Relaxed structures from a DFT study of the fcc Cu(111) / B20 CoSi(001) junction

They can include metastable forms and reference structures, such as a clean host or a free molecule. Learned potentials proposed many of the starting structures, and made any amorphous part.

The stack (Co40Cu70Si40), relaxed in r2SCAN under constraints:
150
Lattice="4.3809 0 0 0 17.6144 0 0 0 33" pbc="T T F"
Cu 1.491 0 6.5
Cu 3.681 1.258 6.5
Cu 1.491 2.516 6.5
Cu 3.681 3.775 6.5
Cu 1.491 5.033 6.5
Cu 3.681 6.291 6.5
Cu 1.491 7.549 6.5
Cu 3.681 8.807 6.5
Cu 1.491 10.065 6.5
Cu 3.681 11.324 6.5
Cu 1.491 12.582 6.5
Cu 3.681 13.84 6.5
Cu 1.491 15.098 6.5
Cu 3.681 16.356 6.5
Cu 2.945 0 8.568
Cu 0.755 1.258 8.568
Cu 2.945 2.516 8.568
Cu 0.755 3.775 8.568
Cu 2.945 5.033 8.568
Cu 0.755 6.291 8.568
Cu 2.945 7.549 8.568
Cu 0.755 8.807 8.568
Cu 2.945 10.065 8.568
Cu 0.755 11.324 8.568
Cu 2.945 12.582 8.568
Cu 0.755 13.84 8.568
Cu 2.945 15.098 8.568
Cu 0.755 16.356 8.568
Cu 0.022 0.004 10.615
Cu 2.212 1.26 10.627
Cu 0.015 2.519 10.638
Cu 2.207 3.782 10.646
Cu 0.025 5.036 10.617
Cu 2.205 6.293 10.625
Cu 0.017 7.555 10.624
Cu 2.217 8.812 10.644
Cu 0.028 10.066 10.632
Cu 2.203 11.323 10.627
Cu 0.019 12.586 10.617
Cu 2.217 13.841 10.634
Cu 0.023 15.099 10.642
Cu 2.203 16.36 10.637
Cu 1.479 0.02 12.702
Cu 3.672 1.225 12.701
Cu 1.457 2.504 12.691
Cu 3.674 3.812 12.699
Cu 1.492 5.043 12.728
Cu 3.653 6.272 12.666
Cu 1.444 7.557 12.682
Cu 3.693 8.832 12.721
Cu 1.494 10.038 12.736
Cu 3.64 11.316 12.662
Cu 1.457 12.594 12.683
Cu 3.692 13.828 12.722
Cu 1.483 15.061 12.715
Cu 3.649 16.367 12.678
Cu 2.954 2.522 14.626
Cu 2.902 7.553 14.617
Cu 0.692 11.318 14.635
Cu 0.739 16.355 14.631
Cu 0.781 3.794 14.744
Cu 0.665 6.293 14.721
Cu 2.873 12.605 14.721
Cu 2.987 15.092 14.728
Cu 0.689 1.256 14.862
Cu 2.967 10.044 14.883
Cu 2.866 0.04 14.957
Cu 0.785 8.836 14.98
Cu 2.914 5.03 15.071
Cu 0.739 13.837 15.069
Co 1.782 2.423 16.721
Si 3.964 3.259 16.68
Co 1.853 6.822 16.718
Si 4.027 7.636 16.681
Co 1.854 11.255 16.716
Si 4.046 12.075 16.676
Co 1.783 15.645 16.726
Si 3.983 16.464 16.688
Si 1.72 0.236 17.323
Si 1.744 4.632 17.328
Si 1.806 9.054 17.325
Si 1.774 13.459 17.359
Co 3.957 1.085 17.502
Co 4.001 5.485 17.521
Co 4.033 9.899 17.493
Co 3.985 14.311 17.52
Si 0.894 2.44 18.833
Co 3.048 3.327 18.8
Si 0.935 6.851 18.828
Co 3.087 7.739 18.793
Si 0.939 11.254 18.829
Co 3.089 12.137 18.799
Si 0.903 15.656 18.846
Co 3.046 16.54 18.804
Si 3.08 1.07 19.63
Si 3.097 5.475 19.632
Si 3.118 9.883 19.623
Si 3.097 14.281 19.641
Co 0.843 0.19 19.705
Co 0.857 4.588 19.703
Co 0.876 8.998 19.695
Co 0.864 13.4 19.705
Co 1.773 2.399 20.977
Si 3.918 3.27 21.02
Co 1.787 6.805 20.976
Si 3.933 7.676 21.017
Co 1.792 11.203 20.976
Si 3.933 12.075 21.022
Co 1.776 15.608 20.982
Si 3.918 16.481 21.024
Si 1.726 0.249 21.835
Si 1.731 4.653 21.834
Si 1.738 9.056 21.832
Si 1.733 13.457 21.837
Co 3.962 1.121 21.882
Co 3.968 5.525 21.88
Co 3.974 9.925 21.881
Co 3.968 14.329 21.884
Si 0.915 2.45 23.208
Co 3.058 3.321 23.161
Si 0.915 6.854 23.208
Co 3.058 7.725 23.161
Si 0.915 11.257 23.208
Co 3.058 12.129 23.161
Si 0.915 15.661 23.208
Co 3.058 16.532 23.161
Si 3.105 1.071 24.027
Si 3.105 5.474 24.027
Si 3.105 9.878 24.027
Si 3.105 14.282 24.027
Co 0.868 0.199 24.074
Co 0.868 4.603 24.074
Co 0.868 9.007 24.074
Co 0.868 13.41 24.074
Co 1.783 2.401 25.348
Co 1.783 6.805 25.348
Co 1.783 11.208 25.348
Co 1.783 15.612 25.348
Si 3.926 3.273 25.395
Si 3.926 7.676 25.395
Si 3.926 12.08 25.395
Si 3.926 16.483 25.395
Si 1.736 0.248 26.215
Si 1.736 4.652 26.215
Si 1.736 9.055 26.215
Si 1.736 13.459 26.215
Co 3.973 1.12 26.262
Co 3.973 5.523 26.262
Co 3.973 9.927 26.262
Co 3.973 14.33 26.262

The stack (Co40Cu70Si40), relaxed in r2SCAN under constraints:
150
Lattice="4.3809 0 0 0 17.6144 0 0 0 33" pbc="T T F"
Cu 1.491 0 6.5
Cu 3.681 1.258 6.5
Cu 1.491 2.516 6.5
Cu 3.681 3.775 6.5
Cu 1.491 5.033 6.5
Cu 3.681 6.291 6.5
Cu 1.491 7.549 6.5
Cu 3.681 8.807 6.5
Cu 1.491 10.065 6.5
Cu 3.681 11.324 6.5
Cu 1.491 12.582 6.5
Cu 3.681 13.84 6.5
Cu 1.491 15.098 6.5
Cu 3.681 16.356 6.5
Cu 2.945 0 8.568
Cu 0.755 1.258 8.568
Cu 2.945 2.516 8.568
Cu 0.755 3.775 8.568
Cu 2.945 5.033 8.568
Cu 0.755 6.291 8.568
Cu 2.945 7.549 8.568
Cu 0.755 8.807 8.568
Cu 2.945 10.065 8.568
Cu 0.755 11.324 8.568
Cu 2.945 12.582 8.568
Cu 0.755 13.84 8.568
Cu 2.945 15.098 8.568
Cu 0.755 16.356 8.568
Cu 0.024 0.005 10.629
Cu 2.207 1.263 10.642
Cu 0.015 2.525 10.645
Cu 2.214 3.78 10.615
Cu 0.016 5.037 10.624
Cu 2.207 6.299 10.627
Cu 0.025 7.558 10.646
Cu 2.219 8.811 10.629
Cu 0.014 10.067 10.627
Cu 2.211 11.331 10.618
Cu 0.028 12.586 10.636
Cu 2.217 13.844 10.64
Cu 0.013 15.104 10.634
Cu 2.212 16.363 10.616
Cu 3.655 1.244 12.699
Cu 1.478 2.553 12.694
Cu 3.68 3.795 12.722
Cu 1.467 5.014 12.67
Cu 3.635 6.301 12.682
Cu 1.499 7.586 12.718
Cu 3.687 8.794 12.74
Cu 1.453 10.06 12.662
Cu 3.645 11.338 12.681
Cu 1.506 12.583 12.721
Cu 3.68 13.806 12.721
Cu 1.456 15.108 12.672
Cu 3.666 16.38 12.696
Cu 1.488 17.588 12.712
Cu 0.777 1.27 14.648
Cu 0.722 6.299 14.607
Cu 2.921 15.099 14.619
Cu 2.962 2.54 14.707
Cu 2.853 5.041 14.748
Cu 2.874 10.069 14.653
Cu 0.691 11.348 14.685
Cu 0.801 13.833 14.759
Cu 2.894 0.001 14.914
Cu 2.979 7.583 14.918
Cu 0.766 8.791 14.936
Cu 0.678 16.398 14.89
Cu 0.704 3.795 15.078
Cu 2.95 12.596 15.083
Co 3.961 1.331 16.726
Si 1.769 2.162 16.684
Co 4.03 5.715 16.716
Si 1.822 6.538 16.68
Co 4.055 10.155 16.718
Si 1.86 10.97 16.677
Co 3.989 14.546 16.722
Si 1.81 15.367 16.684
Si 3.92 3.533 17.339
Si 3.989 7.95 17.309
Si 3.921 16.753 17.317
Si 3.978 12.362 17.368
Co 1.797 4.385 17.522
Co 1.844 8.795 17.494
Co 1.807 13.213 17.518
Co 1.768 17.602 17.501
Si 3.081 1.339 18.838
Co 0.853 2.226 18.805
Si 3.117 5.751 18.827
Co 0.887 6.639 18.791
Si 3.134 10.154 18.827
Co 0.906 11.038 18.8
Si 3.102 14.559 18.843
Co 0.864 15.442 18.801
Si 0.901 4.376 19.633
Si 0.926 8.783 19.621
Si 0.914 13.184 19.64
Si 0.89 17.584 19.631
Co 3.042 3.49 19.705
Co 3.065 7.897 19.694
Co 3.06 12.302 19.704
Co 3.036 16.705 19.704
Co 3.963 1.298 20.979
Si 1.726 2.17 21.022
Co 3.975 5.706 20.975
Si 1.74 6.577 21.017
Co 3.984 10.105 20.975
Si 1.745 10.976 21.021
Co 3.971 14.508 20.981
Si 1.731 15.381 21.023
Si 3.92 3.554 21.835
Si 3.928 7.957 21.831
Si 3.926 12.358 21.836
Si 3.917 16.763 21.835
Co 1.772 0.02 21.882
Co 1.775 4.426 21.881
Co 1.783 8.826 21.88
Co 1.78 13.23 21.883
Si 3.105 1.351 23.208
Co 0.868 2.222 23.161
Si 3.105 5.754 23.208
Co 0.868 6.626 23.161
Si 3.105 10.158 23.208
Co 0.868 11.029 23.161
Si 3.105 14.562 23.208
Co 0.868 15.433 23.161
Si 0.915 4.375 24.027
Si 0.915 8.779 24.027
Si 0.915 13.182 24.027
Si 0.915 17.586 24.027
Co 3.059 3.504 24.074
Co 3.059 7.907 24.074
Co 3.059 12.311 24.074
Co 3.059 16.715 24.074
Co 3.973 1.302 25.348
Co 3.973 5.706 25.348
Co 3.973 10.109 25.348
Co 3.973 14.513 25.348
Si 1.736 2.173 25.395
Si 1.736 6.577 25.395
Si 1.736 10.981 25.395
Si 1.736 15.384 25.395
Si 3.927 3.553 26.215
Si 3.927 7.956 26.215
Si 3.927 12.36 26.215
Si 3.927 16.763 26.215
Co 1.783 0.02 26.262
Co 1.783 4.424 26.262
Co 1.783 8.828 26.262
Co 1.783 13.231 26.262

The stack (Co40Cu70Si40), relaxed in r2SCAN under constraints:
150
Lattice="4.3809 0 0 0 17.6144 0 0 0 33" pbc="T T F"
Cu 1.491 0 6.5
Cu 3.681 1.258 6.5
Cu 1.491 2.516 6.5
Cu 3.681 3.775 6.5
Cu 1.491 5.033 6.5
Cu 3.681 6.291 6.5
Cu 1.491 7.549 6.5
Cu 3.681 8.807 6.5
Cu 1.491 10.065 6.5
Cu 3.681 11.324 6.5
Cu 1.491 12.582 6.5
Cu 3.681 13.84 6.5
Cu 1.491 15.098 6.5
Cu 3.681 16.356 6.5
Cu 2.945 0 8.568
Cu 0.755 1.258 8.568
Cu 2.945 2.516 8.568
Cu 0.755 3.775 8.568
Cu 2.945 5.033 8.568
Cu 0.755 6.291 8.568
Cu 2.945 7.549 8.568
Cu 0.755 8.807 8.568
Cu 2.945 10.065 8.568
Cu 0.755 11.324 8.568
Cu 2.945 12.582 8.568
Cu 0.755 13.84 8.568
Cu 2.945 15.098 8.568
Cu 0.755 16.356 8.568
Cu 0.012 0.003 10.629
Cu 2.21 1.265 10.616
Cu 0.026 2.52 10.633
Cu 2.211 3.777 10.644
Cu 0.013 5.039 10.641
Cu 2.213 6.295 10.614
Cu 0.019 7.552 10.625
Cu 2.205 8.813 10.634
Cu 0.02 10.074 10.647
Cu 2.217 11.328 10.621
Cu 0.015 12.584 10.625
Cu 2.21 13.847 10.621
Cu 0.028 15.103 10.641
Cu 2.218 16.359 10.635
Cu 1.449 -0.001 12.663
Cu 3.653 1.277 12.686
Cu 1.497 2.499 12.723
Cu 3.667 3.746 12.711
Cu 1.464 5.054 12.684
Cu 3.673 6.313 12.71
Cu 1.475 7.52 12.687
Cu 3.641 8.805 12.685
Cu 1.491 10.108 12.707
Cu 3.686 11.328 12.735
Cu 1.46 12.57 12.664
Cu 3.639 13.851 12.681
Cu 1.507 15.116 12.722
Cu 3.685 16.325 12.731
Cu 0.748 8.816 14.609
Cu 0.705 13.851 14.636
Cu 2.895 17.61 14.62
Cu 0.79 3.778 14.699
Cu 2.94 5.042 14.652
Cu 2.861 12.587 14.695
Cu 0.677 1.287 14.771
Cu 2.863 7.552 14.813
Cu 2.979 10.091 14.798
Cu 0.79 16.338 14.831
Cu 2.913 2.511 15.026
Cu 0.676 6.335 15.026
Cu 0.744 11.31 15.039
Cu 2.972 15.129 15.041
Si 1.843 0.583 16.676
Co 3.961 4.154 16.729
Si 1.778 4.974 16.689
Co 3.993 8.535 16.717
Si 1.788 9.373 16.678
Co 4.054 12.956 16.72
Si 1.85 13.766 16.681
Co 4.026 17.372 16.715
Si 3.949 1.963 17.339
Si 3.907 6.354 17.336
Si 3.955 10.757 17.313
Si 3.995 15.18 17.35
Co 1.782 2.815 17.515
Co 1.773 7.205 17.509
Co 1.827 11.607 17.513
Co 1.832 16.027 17.501
Co 0.887 0.645 18.798
Si 3.085 4.161 18.846
Co 0.851 5.046 18.807
Si 3.095 8.565 18.829
Co 0.866 9.452 18.795
Si 3.132 12.973 18.828
Co 0.904 13.859 18.797
Si 3.121 17.377 18.833
Si 0.898 2.787 19.639
Si 0.891 7.193 19.632
Si 0.915 11.598 19.627
Si 0.925 16.005 19.629
Co 3.047 1.908 19.705
Co 3.034 6.311 19.706
Co 3.054 10.711 19.699
Co 3.067 15.121 19.699
Si 1.738 0.583 21.022
Co 3.964 4.115 20.983
Si 1.725 4.988 21.024
Co 3.967 8.523 20.976
Si 1.731 9.394 21.018
Co 3.981 12.925 20.976
Si 1.745 13.796 21.019
Co 3.978 17.326 20.978
Si 3.92 1.965 21.837
Si 3.916 6.371 21.835
Si 3.924 10.775 21.833
Si 3.928 15.178 21.834
Co 1.775 2.837 21.884
Co 1.772 7.244 21.882
Co 1.78 11.645 21.88
Co 1.783 16.047 21.882
Co 0.868 0.636 23.161
Si 3.105 4.169 23.208
Co 0.868 5.04 23.161
Si 3.105 8.572 23.208
Co 0.868 9.444 23.161
Si 3.105 12.976 23.208
Co 0.868 13.847 23.161
Si 3.105 17.379 23.208
Si 0.915 2.789 24.027
Si 0.915 7.193 24.027
Si 0.915 11.596 24.027
Si 0.915 16 24.027
Co 3.058 1.918 24.075
Co 3.058 6.322 24.075
Co 3.058 10.725 24.075
Co 3.058 15.129 24.075
Co 3.973 4.12 25.348
Co 3.973 8.523 25.348
Co 3.973 12.927 25.348
Co 3.973 17.33 25.348
Si 1.736 0.588 25.396
Si 1.736 4.991 25.396
Si 1.736 9.395 25.396
Si 1.736 13.798 25.396
Si 3.926 1.967 26.215
Si 3.926 6.37 26.215
Si 3.926 10.774 26.215
Si 3.926 15.178 26.215
Co 1.782 2.838 26.262
Co 1.782 7.242 26.262
Co 1.782 11.645 26.262
Co 1.782 16.049 26.262

The stack (Co40Cu69Si40), relaxed in r2SCAN under constraints:
149
Lattice="4.3809 0 0 0 17.6144 0 0 0 33" pbc="T T F"
Cu 1.491 0 6.5
Cu 3.681 1.258 6.5
Cu 1.491 2.516 6.5
Cu 3.681 3.775 6.5
Cu 1.491 5.033 6.5
Cu 3.681 6.291 6.5
Cu 1.491 7.549 6.5
Cu 3.681 8.807 6.5
Cu 1.491 10.065 6.5
Cu 3.681 11.324 6.5
Cu 1.491 12.582 6.5
Cu 3.681 13.84 6.5
Cu 1.491 15.098 6.5
Cu 3.681 16.356 6.5
Cu 2.945 0 8.568
Cu 0.755 1.258 8.568
Cu 2.945 2.516 8.568
Cu 0.755 3.775 8.568
Cu 2.945 5.033 8.568
Cu 0.755 6.291 8.568
Cu 2.945 7.549 8.568
Cu 0.755 8.807 8.568
Cu 2.945 10.065 8.568
Cu 0.755 11.324 8.568
Cu 2.945 12.582 8.568
Cu 0.755 13.84 8.568
Cu 2.945 15.098 8.568
Cu 0.755 16.356 8.568
Cu 2.221 1.244 10.629
Cu 0.014 2.51 10.616
Cu 2.206 3.769 10.614
Cu 0.024 5.035 10.627
Cu 2.215 6.295 10.624
Cu 0.008 7.557 10.621
Cu 2.204 8.82 10.606
Cu 0.016 10.08 10.621
Cu 2.2 11.34 10.636
Cu 0.001 12.602 10.633
Cu 2.208 13.86 10.613
Cu 0.028 15.113 10.636
Cu 2.222 16.364 10.677
Cu 0.041 17.61 10.672
Cu 1.448 7.557 12.647
Cu 3.697 1.242 12.715
Cu 1.464 2.473 12.651
Cu 3.644 3.78 12.659
Cu 1.511 5.043 12.688
Cu 3.688 6.259 12.705
Cu 3.65 8.844 12.665
Cu 1.484 10.062 12.693
Cu 3.647 11.323 12.694
Cu 1.445 12.64 12.665
Cu 3.653 13.9 12.704
Cu 1.449 15.105 12.729
Cu 3.686 16.354 12.769
Cu 1.494 17.605 12.82
Cu 0.731 3.782 14.601
Cu 2.913 7.556 14.581
Cu 0.789 11.358 14.647
Cu 2.93 12.654 14.631
Cu 2.897 2.513 14.652
Cu 3.086 0.041 14.791
Cu 0.817 6.274 14.782
Cu 0.682 8.859 14.763
Cu 2.735 15.182 14.796
Cu 2.911 10.091 14.948
Cu 0.825 1.2 14.997
Cu 2.996 5.061 14.994
Cu 0.628 13.957 14.98
Si 1.807 16.861 16.52
Si 1.891 3.659 16.626
Si 1.86 8.085 16.628
Si 1.767 12.484 16.626
Co 4.069 16.039 16.571
Co 4.096 2.844 16.663
Co 4.043 7.259 16.665
Co 3.958 11.654 16.672
Si 4.005 0.631 17.2
Si 3.931 13.864 17.245
Si 4.024 5.068 17.292
Si 3.959 9.465 17.27
Co 1.877 1.49 17.427
Co 1.857 5.913 17.441
Co 1.791 10.315 17.446
Co 1.803 14.718 17.403
Co 0.939 3.743 18.731
Co 0.906 8.151 18.738
Co 0.866 12.555 18.734
Si 3.142 16.078 18.699
Co 0.912 16.956 18.684
Si 3.167 2.854 18.759
Si 3.141 7.266 18.774
Si 3.097 11.669 18.777
Si 0.951 1.478 19.539
Si 0.923 14.708 19.535
Co 3.092 0.59 19.607
Co 3.096 5.006 19.628
Si 0.951 5.891 19.564
Co 3.066 9.415 19.636
Si 0.917 10.295 19.568
Co 3.06 13.829 19.614
Co 4.015 2.807 20.898
Si 1.777 3.68 20.945
Co 4.004 7.215 20.908
Co 3.986 11.626 20.905
Si 1.751 12.501 20.943
Co 3.999 16.03 20.88
Si 1.763 16.896 20.927
Si 1.764 8.088 20.951
Si 3.955 0.659 21.748
Si 3.945 13.882 21.749
Co 1.812 1.529 21.799
Si 3.957 5.064 21.758
Co 1.812 5.935 21.807
Si 3.946 9.473 21.761
Co 1.801 10.347 21.806
Co 1.801 14.753 21.797
Si 3.134 2.867 23.129
Co 0.896 3.738 23.081
Si 3.134 7.27 23.129
Co 0.896 8.142 23.081
Si 3.134 11.674 23.129
Co 0.896 12.545 23.081
Si 3.134 16.077 23.129
Co 0.896 16.949 23.081
Si 0.943 1.487 23.948
Si 0.943 5.891 23.948
Si 0.943 10.295 23.948
Si 0.943 14.698 23.948
Co 3.087 0.616 23.995
Co 3.087 5.02 23.995
Co 3.087 9.423 23.995
Co 3.087 13.827 23.995
Co 4.002 2.818 25.269
Si 1.764 3.689 25.316
Co 4.002 7.221 25.269
Si 1.764 8.093 25.316
Co 4.002 11.625 25.269
Si 1.764 12.496 25.316
Co 4.002 16.029 25.269
Si 1.764 16.9 25.316
Si 3.955 0.665 26.135
Si 3.955 5.068 26.135
Si 3.955 9.472 26.135
Si 3.955 13.876 26.135
Co 1.811 1.536 26.182
Co 1.811 5.94 26.182
Co 1.811 10.343 26.182
Co 1.811 14.747 26.182

The stack (Co40Cu69Si40), relaxed in r2SCAN under constraints:
149
Lattice="4.3809 0 0 0 17.6144 0 0 0 33" pbc="T T F"
Cu 1.491 0 6.5
Cu 3.681 1.258 6.5
Cu 1.491 2.516 6.5
Cu 3.681 3.775 6.5
Cu 1.491 5.033 6.5
Cu 3.681 6.291 6.5
Cu 1.491 7.549 6.5
Cu 3.681 8.807 6.5
Cu 1.491 10.065 6.5
Cu 3.681 11.324 6.5
Cu 1.491 12.582 6.5
Cu 3.681 13.84 6.5
Cu 1.491 15.098 6.5
Cu 3.681 16.356 6.5
Cu 2.945 0 8.568
Cu 0.755 1.258 8.568
Cu 2.945 2.516 8.568
Cu 0.755 3.775 8.568
Cu 2.945 5.033 8.568
Cu 0.755 6.291 8.568
Cu 2.945 7.549 8.568
Cu 0.755 8.807 8.568
Cu 2.945 10.065 8.568
Cu 0.755 11.324 8.568
Cu 2.945 12.582 8.568
Cu 0.755 13.84 8.568
Cu 2.945 15.098 8.568
Cu 0.755 16.356 8.568
Cu 0.014 0.007 10.629
Cu 2.207 1.26 10.612
Cu 0.022 2.518 10.628
Cu 2.207 3.787 10.634
Cu 0.024 5.044 10.618
Cu 2.209 6.302 10.623
Cu 0.024 7.555 10.642
Cu 2.211 8.825 10.631
Cu 0.033 10.076 10.622
Cu 2.206 11.325 10.648
Cu 0.018 12.584 10.648
Cu 2.209 13.836 10.619
Cu 0.022 15.096 10.616
Cu 2.2 16.359 10.64
Cu 1.457 0.029 12.708
Cu 3.632 1.261 12.706
Cu 1.491 2.506 12.681
Cu 3.689 3.794 12.664
Cu 1.458 5.072 12.721
Cu 3.65 6.277 12.71
Cu 1.521 7.578 12.694
Cu 3.667 8.857 12.671
Cu 3.639 11.284 12.713
Cu 1.485 12.572 12.719
Cu 3.64 13.853 12.701
Cu 1.459 15.051 12.694
Cu 3.676 16.332 12.67
Cu 1.448 10.083 12.778
Cu 2.248 3.795 14.639
Cu 0.043 7.598 14.593
Cu 4.352 12.544 14.61
Cu 2.19 16.326 14.608
Cu 0.051 2.494 14.687
Cu 4.31 17.608 14.728
Cu 2.33 8.901 14.776
Cu 4.361 5.085 14.902
Cu 2.154 6.293 14.902
Cu 2.24 13.759 14.879
Cu 0.067 15.019 14.915
Cu 2.173 1.242 15.045
Cu 0.122 10.125 15.049
Si 3.264 11.712 16.549
Si 3.292 7.359 16.648
Si 3.24 2.918 16.652
Co 1.048 3.739 16.693
Co 1.085 8.187 16.685
Co 1.107 12.563 16.671
Si 3.299 16.138 16.658
Co 1.122 16.959 16.694
Si 1.127 1.532 17.325
Si 1.115 5.947 17.265
Si 1.182 10.373 17.291
Si 1.175 14.751 17.281
Co 3.318 13.889 17.438
Co 3.3 0.679 17.483
Co 3.261 5.1 17.453
Co 3.3 9.52 17.455
Co 4.217 7.264 18.749
Co 4.223 11.666 18.731
Co 4.198 2.857 18.766
Si 1.97 3.744 18.793
Si 1.99 8.152 18.786
Si 2.003 12.549 18.779
Co 4.237 16.064 18.765
Si 2 16.95 18.809
Si 4.189 0.711 19.602
Si 4.177 5.117 19.579
Si 4.195 9.526 19.579
Si 4.202 13.913 19.571
Co 2.042 1.593 19.666
Co 2.038 6.003 19.652
Co 2.054 10.407 19.652
Co 2.06 14.797 19.657
Co 1.117 3.794 20.935
Co 1.123 8.197 20.929
Co 1.13 12.595 20.928
Co 1.129 17 20.942
Si 3.355 2.922 20.98
Si 3.36 7.324 20.973
Si 3.37 11.726 20.97
Si 3.367 16.125 20.98
Co 3.319 0.665 21.84
Si 1.174 1.538 21.794
Co 3.316 5.073 21.836
Si 1.172 5.943 21.786
Co 3.321 9.474 21.835
Si 1.177 10.346 21.787
Co 3.325 13.872 21.834
Si 1.179 14.744 21.788
Co 4.23 2.868 23.116
Co 4.23 7.272 23.116
Co 4.23 11.675 23.116
Co 4.23 16.079 23.116
Si 1.993 3.74 23.163
Si 1.993 8.143 23.163
Si 1.993 12.547 23.163
Si 1.993 16.95 23.163
Si 4.183 0.715 23.982
Co 2.04 1.587 24.029
Si 4.183 5.119 23.982
Co 2.04 5.99 24.029
Si 4.183 9.523 23.982
Co 2.04 10.394 24.029
Si 4.183 13.926 23.982
Co 2.04 14.798 24.029
Co 1.125 3.789 25.303
Co 1.125 8.192 25.303
Co 1.125 12.596 25.303
Co 1.125 16.999 25.303
Si 3.362 2.917 25.351
Si 3.362 7.321 25.351
Si 3.362 11.724 25.351
Si 3.362 16.128 25.351
Co 3.316 0.667 26.217
Si 1.172 1.538 26.17
Co 3.316 5.07 26.217
Si 1.172 5.941 26.17
Co 3.316 9.474 26.217
Si 1.172 10.345 26.17
Co 3.316 13.877 26.217
Si 1.172 14.749 26.17

The stack (Co40Cu68Si40), relaxed in r2SCAN under constraints:
148
Lattice="4.3809 0 0 0 17.6144 0 0 0 33" pbc="T T F"
Cu 1.491 0 6.5
Cu 3.681 1.258 6.5
Cu 1.491 2.516 6.5
Cu 3.681 3.775 6.5
Cu 1.491 5.033 6.5
Cu 3.681 6.291 6.5
Cu 1.491 7.549 6.5
Cu 3.681 8.807 6.5
Cu 1.491 10.065 6.5
Cu 3.681 11.324 6.5
Cu 1.491 12.582 6.5
Cu 3.681 13.84 6.5
Cu 1.491 15.098 6.5
Cu 3.681 16.356 6.5
Cu 2.945 0 8.568
Cu 0.755 1.258 8.568
Cu 2.945 2.516 8.568
Cu 0.755 3.775 8.568
Cu 2.945 5.033 8.568
Cu 0.755 6.291 8.568
Cu 2.945 7.549 8.568
Cu 0.755 8.807 8.568
Cu 2.945 10.065 8.568
Cu 0.755 11.324 8.568
Cu 2.945 12.582 8.568
Cu 0.755 13.84 8.568
Cu 2.945 15.098 8.568
Cu 0.755 16.356 8.568
Cu 4.38 0.026 10.617
Cu 2.212 1.287 10.599
Cu 0.05 2.549 10.633
Cu 2.244 6.267 10.638
Cu 0.018 7.538 10.613
Cu 2.194 8.798 10.616
Cu 0.005 10.058 10.634
Cu 2.201 11.327 10.61
Cu 4.379 12.587 10.614
Cu 2.193 13.852 10.606
Cu 0.009 15.115 10.623
Cu 2.202 16.38 10.623
Cu 2.258 3.796 10.711
Cu 0.069 5.032 10.706
Cu 1.429 0.073 12.634
Cu 1.474 7.459 12.643
Cu 1.432 12.578 12.639
Cu 3.661 1.362 12.656
Cu 1.491 2.546 12.727
Cu 3.609 8.761 12.667
Cu 1.477 10.084 12.668
Cu 3.667 11.303 12.693
Cu 3.62 13.877 12.655
Cu 1.484 15.14 12.67
Cu 3.656 16.372 12.699
Cu 3.7 6.259 12.757
Cu 3.745 3.803 12.868
Cu 1.546 5.013 12.913
Cu 2.896 0.149 14.548
Cu 0.742 8.743 14.527
Cu 2.874 12.584 14.61
Cu 0.701 13.913 14.614
Cu 0.819 16.439 14.695
Cu 2.806 7.404 14.766
Cu 2.998 10.058 14.786
Cu 0.561 1.543 14.867
Cu 2.682 2.798 14.859
Cu 0.772 11.281 14.885
Cu 0.623 6.19 14.951
Cu 2.964 15.192 14.969
Si 1.926 4.753 16.347
Co 4.121 3.945 16.433
Si 1.82 0.397 16.57
Co 4.042 8.317 16.606
Si 1.837 9.149 16.572
Co 4.104 12.766 16.624
Si 1.907 13.591 16.582
Co 4.004 17.175 16.611
Si 3.984 1.777 17.175
Si 3.966 6.112 17.157
Si 4.019 10.555 17.181
Si 4.016 14.984 17.241
Co 1.848 2.63 17.331
Co 1.852 6.97 17.342
Co 1.882 11.405 17.373
Co 1.839 15.837 17.388
Si 3.183 3.965 18.612
Co 0.941 4.838 18.586
Co 0.907 0.451 18.672
Si 3.145 8.347 18.693
Co 0.922 9.24 18.662
Si 3.174 12.768 18.709
Co 0.949 13.66 18.682
Si 3.138 17.184 18.715
Co 3.096 1.727 19.545
Si 0.957 2.607 19.461
Co 3.1 6.087 19.526
Si 0.952 6.969 19.465
Si 0.965 11.391 19.488
Si 0.956 15.808 19.507
Co 3.106 10.502 19.557
Co 3.104 14.925 19.57
Co 4.023 3.923 20.806
Co 4.024 8.305 20.824
Co 4.03 12.72 20.84
Co 4.017 17.134 20.841
Si 1.783 0.397 20.876
Si 1.782 4.784 20.851
Si 1.787 9.181 20.874
Si 1.793 13.592 20.884
Si 3.973 1.777 21.679
Co 1.827 2.646 21.726
Si 3.972 6.16 21.675
Co 1.83 7.029 21.727
Si 3.975 10.566 21.685
Co 1.831 11.437 21.735
Si 3.974 14.979 21.694
Co 1.829 15.853 21.738
Co 0.919 0.436 23.011
Co 0.919 4.839 23.011
Co 0.919 9.243 23.011
Co 0.919 13.647 23.011
Si 3.156 3.968 23.058
Si 3.156 8.372 23.058
Si 3.156 12.775 23.058
Si 3.156 17.179 23.058
Co 3.109 1.717 23.925
Si 0.966 2.589 23.877
Co 3.109 6.121 23.925
Si 0.966 6.992 23.877
Co 3.109 10.525 23.925
Si 0.966 11.396 23.877
Co 3.109 14.928 23.925
Si 0.966 15.8 23.877
Si 1.787 0.387 25.246
Co 4.024 3.919 25.198
Si 1.787 4.791 25.246
Co 4.024 8.323 25.198
Si 1.787 9.194 25.246
Co 4.024 12.726 25.198
Si 1.787 13.598 25.246
Co 4.024 17.13 25.198
Si 3.977 1.766 26.065
Co 1.834 2.638 26.112
Si 3.977 6.17 26.065
Co 1.834 7.041 26.112
Si 3.977 10.573 26.065
Co 1.834 11.445 26.112
Si 3.977 14.977 26.065
Co 1.834 15.848 26.112
